Relaxed surfaces of Hg3PbCaCl12 (C2)

Miller indices refer to the conventional cell with roughly a = 6.7 Å, b = 12.1 Å, c = 11.8 Å, beta = 95.8°. A slab's termination, or an adsorbate's site, needn't be the most stable one. Unless it was free, the lattice is the bulk crystal's, which may come from another functional.

A (001) slab (1 Ca, 12 Cl, 3 Hg and 1 Pb atoms), relaxed in r2SCAN+rVV10 with the first 6 atoms held:
17
Lattice="6.6957 0 0 3.3479 6.0787 0 0 0 23.8822" pbc="T T F"
Cl 5.128 1.856 10.379
Cl 8.434 4.289 10.405
Cl 4.876 6.005 10.376
Cl 7.187 2.038 13.225
Cl 3.836 4.026 13.232
Cl 3.806 0.003 13.272
Cl 3.876 4.315 7.442
Cl 7.102 1.881 7.474
Cl 7.395 5.959 7.476
Pb 6.135 0.015 8.922
Ca 6.132 3.994 8.955
Hg 2.244 2.037 14.807
Hg 5.589 4.031 14.813
Hg 8.939 6.077 14.808
Cl 4.002 2.026 16.386
Cl 7.352 4.045 16.383
Cl 4.011 6.075 16.363

A (001) slab (2 Ca, 24 Cl, 6 Hg and 2 Pb atoms), relaxed in r2SCAN+rVV10 with the first 17 atoms held:
34
Lattice="6.6957 0 0 3.3479 6.0787 0 0 0 35.5635" pbc="T T F"
Cl 7.187 2.038 13.225
Cl 3.836 4.026 13.232
Cl 3.806 0.003 13.272
Hg 2.228 2.042 14.798
Hg 5.576 4.025 14.798
Hg 8.924 6.078 14.798
Cl 0.65 0.003 16.325
Cl 3.966 2.038 16.372
Cl 7.316 4.026 16.365
Cl 6.024 1.856 19.218
Cl 2.718 4.289 19.191
Cl 6.276 6.005 19.221
Pb 5.016 0.016 20.639
Ca 5.016 3.993 20.639
Cl 4.009 1.856 22.06
Cl 7.314 4.289 22.087
Cl 3.757 6.005 22.057
Cl 7.112 1.882 7.434
Cl 3.897 4.318 7.403
Cl 7.412 5.955 7.438
Pb 6.152 0.015 8.884
Ca 6.148 3.994 8.919
Cl 5.13 1.856 10.337
Cl 4.904 6.021 10.328
Cl 8.46 4.273 10.359
Cl 2.648 0.004 24.968
Cl 6.041 2.045 24.958
Cl 2.696 4.022 24.965
Hg 7.802 2.032 26.535
Hg 4.452 4.039 26.546
Hg 7.796 6.077 26.492
Cl 2.877 2.015 28.101
Cl 6.23 4.057 28.101
Cl 9.558 6.076 28.064
